Relaxed surfaces of Y4As2O (I4/mmm)

Miller indices refer to the conventional cell with roughly a = 4.4 Å, c = 15.8 Å. A slab's termination, or an adsorbate's site, needn't be the most stable one. Unless it was free, the lattice is the bulk crystal's, which may come from another functional.

A (101) slab (8 As, 4 O and 16 Y atoms), relaxed in r2SCAN+rVV10 with the first 14 atoms held:
28
Lattice="4.3736 0 0 -2.1868 8.2255 0 0 0 31.4091" pbc="T T F"
Y 0 7.063 11.866
O 2.187 7.063 11.866
Y 0 1.577 12.622
As 0 4.416 13.405
Y 2.187 6.481 13.974
As 2.187 0.321 14.544
Y 2.187 3.16 15.327
Y 0 5.9 16.082
O 2.187 5.9 16.082
Y 0 0.415 16.838
As 0 3.253 17.621
Y 2.187 5.319 18.191
As 0 7.384 18.76
Y 2.187 1.997 19.543
Y 2.187 0.51 7.192
O 0 0.506 7.714
Y 0 2.604 8.858
Y 2.187 7.313 9.476
As 0 5.353 9.568
As 2.187 1.382 10.454
Y 2.187 4.194 11.352
Y 0 4.747 20.261
O 2.187 4.496 20.399
Y 2.187 7.585 20.854
As 0 2.19 21.784
As 0 6.359 22.645
Y 2.187 4.398 22.708
Y 2.187 0.931 23.151

A (101) slab (16 As, 8 O and 32 Y atoms), relaxed in r2SCAN+rVV10 with the first 32 atoms held:
56
Lattice="4.3736 0 0 0 16.4509 0 0 0 32.1648" pbc="T T F"
Y 0 7.063 11.866
O 2.187 7.063 11.866
O 0 15.288 11.866
Y 2.187 15.288 11.866
Y 0 1.577 12.622
Y 2.187 9.803 12.622
As 0 4.416 13.405
As 2.187 12.642 13.405
Y 2.187 6.481 13.974
Y 0 14.707 13.974
As 2.187 0.321 14.544
As 0 8.546 14.544
Y 2.187 3.16 15.327
Y 0 11.385 15.327
Y 0 5.9 16.082
O 2.187 5.9 16.082
O 0 14.125 16.082
Y 2.187 14.125 16.082
Y 0 0.415 16.838
Y 2.187 8.64 16.838
As 0 3.253 17.621
As 2.187 11.479 17.621
Y 2.187 5.319 18.191
Y 0 13.544 18.191
As 0 7.384 18.76
As 2.187 15.609 18.76
Y 2.187 1.997 19.543
Y 0 10.222 19.543
Y 0 4.737 20.299
O 2.187 4.737 20.299
O 0 12.963 20.299
Y 2.187 12.963 20.299
Y 2.187 0.551 7.224
O 0 0.544 7.739
Y 0 2.625 8.898
Y 2.187 10.785 8.991
Y 2.187 7.31 9.45
As 0 5.415 9.531
Y 0 15.525 9.472
As 2.187 13.54 9.56
As 0 9.591 10.431
As 2.187 1.398 10.475
Y 2.187 4.244 11.322
Y 0 12.4 11.372
Y 2.187 7.626 20.793
Y 0 15.782 20.843
As 0 2.176 21.69
As 2.187 10.434 21.734
As 0 6.486 22.605
As 2.187 14.611 22.634
Y 2.187 4.501 22.693
Y 0 12.715 22.715
Y 0 9.241 23.174
Y 2.187 0.949 23.267
O 2.187 3.03 24.425
Y 0 3.023 24.941

A (103) slab (16 As, 8 O and 32 Y atoms), relaxed in r2SCAN+rVV10 with the first 22 atoms held:
56
Lattice="4.3736 0 0 0 20.583 0 0 0 28.7792" pbc="T T F"
As 2.187 0.257 12.385
As 0 10.548 12.385
Y 0 7.504 12.705
O 2.187 7.504 12.705
O 0 17.795 12.705
Y 2.187 17.795 12.705
As 0 4.459 13.024
As 2.187 14.75 13.024
Y 2.187 2.525 14.262
Y 0 12.817 14.262
Y 2.187 6.11 14.39
Y 0 16.401 14.39
Y 2.187 9.694 14.517
Y 0 19.985 14.517
As 0 7.76 15.755
As 2.187 18.052 15.755
Y 0 4.716 16.074
O 2.187 4.716 16.074
O 0 15.007 16.074
Y 2.187 15.007 16.074
As 0 1.671 16.394
As 2.187 11.962 16.394
Y 0 1.698 7.394
Y 0 4.773 8.367
Y 2.187 14.937 8.402
Y 0 10.652 8.962
Y 2.187 20.434 8.967
As 2.187 3.018 9.106
O 0 0.336 9.313
As 0 13.41 9.271
O 2.187 10.583 9.478
As 0 7.211 9.802
As 2.187 17.442 9.798
Y 2.187 8.845 10.804
Y 0 19.213 10.899
Y 0 2.147 11.012
Y 2.187 5.219 11.079
Y 2.187 12.424 11.083
Y 0 15.621 11.082
Y 2.187 6.89 17.697
Y 0 10.087 17.697
Y 0 17.292 17.7
Y 2.187 20.364 17.767
Y 2.187 3.298 17.88
Y 0 13.666 17.976
As 0 5.069 18.982
As 2.187 15.299 18.977
O 0 11.928 19.301
O 2.187 1.591 19.466
As 2.187 9.1 19.508
As 0 19.492 19.674
Y 0 2.077 19.812
Y 2.187 11.859 19.817
Y 0 7.574 20.377
Y 2.187 17.738 20.412
Y 2.187 0.23 21.385

A (100) slab (10 As, 5 O and 20 Y atoms), relaxed in r2SCAN+rVV10 with the first 7 atoms held:
35
Lattice="4.3736 0 0 0 15.8589 0 0 0 24.0472" pbc="T T F"
O 0 0 12.024
Y 2.187 0 12.024
Y 0 2.843 12.024
As 0 5.787 12.024
Y 2.187 7.929 12.024
As 0 10.072 12.024
Y 0 13.016 12.024
Y 2.187 0 7.112
O 0 0 7.535
Y 2.187 7.929 7.485
As 0 5.857 7.878
As 0 10.002 7.878
Y 0 2.986 8.013
Y 0 12.873 8.013
Y 0 0 9.731
O 2.187 7.929 9.71
As 2.187 2.15 9.89
Y 0 7.929 9.908
As 2.187 13.709 9.89
Y 2.187 5.13 9.968
Y 2.187 10.729 9.968
Y 2.187 5.13 14.079
Y 0 7.929 14.139
Y 2.187 10.729 14.079
As 2.187 2.15 14.157
As 2.187 13.709 14.157
Y 0 0 14.317
O 2.187 7.929 14.337
Y 0 2.986 16.034
Y 0 12.873 16.034
As 0 5.857 16.169
As 0 10.002 16.169
O 0 0 16.512
Y 2.187 7.929 16.562
Y 2.187 0 16.935

A (001) slab (8 As, 4 O and 16 Y atoms), relaxed in r2SCAN+rVV10 with the first 14 atoms held:
28
Lattice="4.3736 0 0 0 8.7472 0 0 0 31.1589" pbc="T T F"
Y 2.187 2.187 12.737
Y 2.187 6.56 12.737
As 0 0 13.437
As 0 4.374 13.437
Y 2.187 0 15.579
Y 0 2.187 15.579
O 2.187 2.187 15.579
Y 2.187 4.374 15.579
Y 0 6.56 15.579
O 2.187 6.56 15.579
As 0 0 17.722
As 0 4.374 17.722
Y 2.187 2.187 18.422
Y 2.187 6.56 18.422
Y 2.187 0.402 7.721
Y 0 6.483 7.733
O 0 8.617 8.033
As 2.187 6.507 9.834
As 2.187 2.1 9.941
Y 0 0.106 10.431
Y 0 4.157 10.431
Y 0 0.106 20.728
Y 0 4.157 20.728
As 2.187 2.1 21.218
As 2.187 6.507 21.325
O 0 8.617 23.126
Y 2.187 0.402 23.438
Y 0 6.483 23.426

A (101) slab (8 As, 4 O and 16 Y atoms), relaxed in RPBE with the first 12 atoms held:
28
Lattice="4.4384 0 0 0 16.7029 0 0 0 23.8577" pbc="T T F"
As 2.219 1.503 10.366
As 0 9.854 10.366
Y 2.219 4.379 11.159
Y 0 12.731 11.159
Y 0 7.172 11.929
O 2.219 7.172 11.929
O 0 15.523 11.929
Y 2.219 15.523 11.929
Y 0 1.613 12.699
Y 2.219 9.965 12.699
As 0 4.49 13.491
As 2.219 12.841 13.491
Y 2.219 0.576 7.178
O 0 0.575 7.625
Y 0 2.742 8.782
Y 2.219 11.063 8.962
As 0 5.596 9.435
As 2.219 13.935 9.389
Y 2.219 7.506 9.51
Y 0 15.939 9.503
Y 0 15.189 14.348
As 2.219 0.396 14.422
Y 2.219 6.757 14.355
As 0 8.76 14.469
Y 0 11.632 14.896
Y 2.219 3.251 15.075
O 2.219 5.418 16.232
Y 0 5.416 16.68

A (101) slab (8 As, 4 O and 16 Y atoms), relaxed in RPBE with the first 18 atoms held:
28
Lattice="4.4384 0 0 0 16.7029 0 0 0 23.8577" pbc="T T F"
Y 2.219 0.576 5.928
O 0 0.575 6.375
Y 0 2.742 7.532
Y 2.219 11.063 7.712
As 2.219 13.935 8.139
As 0 5.596 8.185
Y 2.219 7.506 8.26
Y 0 15.939 8.253
As 2.219 1.503 9.116
As 0 9.854 9.116
Y 2.219 4.379 9.909
Y 0 12.731 9.909
Y 0 7.172 10.679
O 2.219 7.172 10.679
O 0 15.523 10.679
Y 2.219 15.523 10.679
Y 0 1.613 11.449
Y 2.219 9.965 11.449
As 0 4.552 12.179
As 2.219 12.946 12.262
Y 2.219 6.781 13.1
Y 0 15.205 13.098
As 2.219 0.42 13.167
As 0 8.78 13.214
Y 0 11.658 13.629
Y 2.219 3.281 13.785
O 2.219 5.427 14.962
Y 0 5.431 15.417

A (101) slab with N added as an adsorbate (16 As, 1 N, 8 O and 32 Y atoms), relaxed in RPBE with the first 36 atoms held:
57
Lattice="8.8768 0 0 0 16.7029 0 0 0 23.8577" pbc="T T F"
Y 2.219 0.576 5.928
Y 6.658 0.576 5.928
O 0 0.575 6.375
O 4.438 0.575 6.375
Y 0 2.742 7.532
Y 4.438 2.742 7.532
Y 2.219 11.063 7.712
Y 6.658 11.063 7.712
As 2.219 13.935 8.139
As 6.658 13.935 8.139
As 0 5.596 8.185
As 4.438 5.596 8.185
Y 2.219 7.506 8.26
Y 6.658 7.506 8.26
Y 0 15.939 8.253
Y 4.438 15.939 8.253
As 2.219 1.503 9.116
As 6.658 1.503 9.116
As 0 9.854 9.116
As 4.438 9.854 9.116
Y 2.219 4.379 9.909
Y 6.658 4.379 9.909
Y 0 12.731 9.909
Y 4.438 12.731 9.909
Y 0 7.172 10.679
O 2.219 7.172 10.679
Y 4.438 7.172 10.679
O 6.658 7.172 10.679
O 0 15.523 10.679
Y 2.219 15.523 10.679
O 4.438 15.523 10.679
Y 6.658 15.523 10.679
Y 0 1.613 11.449
Y 4.438 1.613 11.449
Y 2.219 9.965 11.449
Y 6.658 9.965 11.449
As 0 4.555 12.101
As 4.439 4.557 12.24
As 2.22 12.967 12.312
As 6.657 12.968 12.304
As 2.219 0.425 13.148
As 6.658 0.425 13.148
Y 2.221 6.69 13.101
Y 6.656 6.69 13.101
Y 0 15.177 13.072
Y 4.439 15.178 13.076
As 4.438 8.725 13.223
As 0.001 8.695 13.262
Y 4.443 11.612 13.614
Y 8.872 11.605 13.621
Y 1.849 3.202 14.143
Y 7.029 3.201 14.142
O 2.237 5.454 15.011
O 6.641 5.454 15.011
N 0.001 3.437 15.271
Y 4.439 5.387 15.397
Y 0 5.469 15.643

A (101) slab (16 As, 8 O and 32 Y atoms), relaxed in RPBE with the first 36 atoms held:
56
Lattice="8.8768 0 0 0 16.7029 0 0 0 23.8577" pbc="T T F"
Y 2.219 0.576 5.928
Y 6.658 0.576 5.928
O 0 0.575 6.375
O 4.438 0.575 6.375
Y 0 2.742 7.532
Y 4.438 2.742 7.532
Y 2.219 11.063 7.712
Y 6.658 11.063 7.712
As 2.219 13.935 8.139
As 6.658 13.935 8.139
As 0 5.596 8.185
As 4.438 5.596 8.185
Y 2.219 7.506 8.26
Y 6.658 7.506 8.26
Y 0 15.939 8.253
Y 4.438 15.939 8.253
As 2.219 1.503 9.116
As 6.658 1.503 9.116
As 0 9.854 9.116
As 4.438 9.854 9.116
Y 2.219 4.379 9.909
Y 6.658 4.379 9.909
Y 0 12.731 9.909
Y 4.438 12.731 9.909
Y 0 7.172 10.679
O 2.219 7.172 10.679
Y 4.438 7.172 10.679
O 6.658 7.172 10.679
O 0 15.523 10.679
Y 2.219 15.523 10.679
O 4.438 15.523 10.679
Y 6.658 15.523 10.679
Y 0 1.613 11.449
Y 4.438 1.613 11.449
Y 2.219 9.965 11.449
Y 6.658 9.965 11.449
As 0 4.546 12.17
As 4.438 4.547 12.178
As 2.216 12.957 12.299
As 6.661 12.962 12.263
Y 2.221 6.773 13.097
Y 6.655 6.775 13.098
Y 0.001 15.202 13.093
Y 4.437 15.209 13.096
As 2.217 0.425 13.168
As 6.659 0.424 13.168
As 0.002 8.763 13.224
As 4.436 8.778 13.214
Y 8.857 11.644 13.625
Y 4.458 11.653 13.624
Y 2.212 3.282 13.785
Y 6.665 3.282 13.785
O 2.218 5.421 14.963
O 6.659 5.42 14.963
Y 0 5.433 15.424
Y 4.438 5.429 15.409
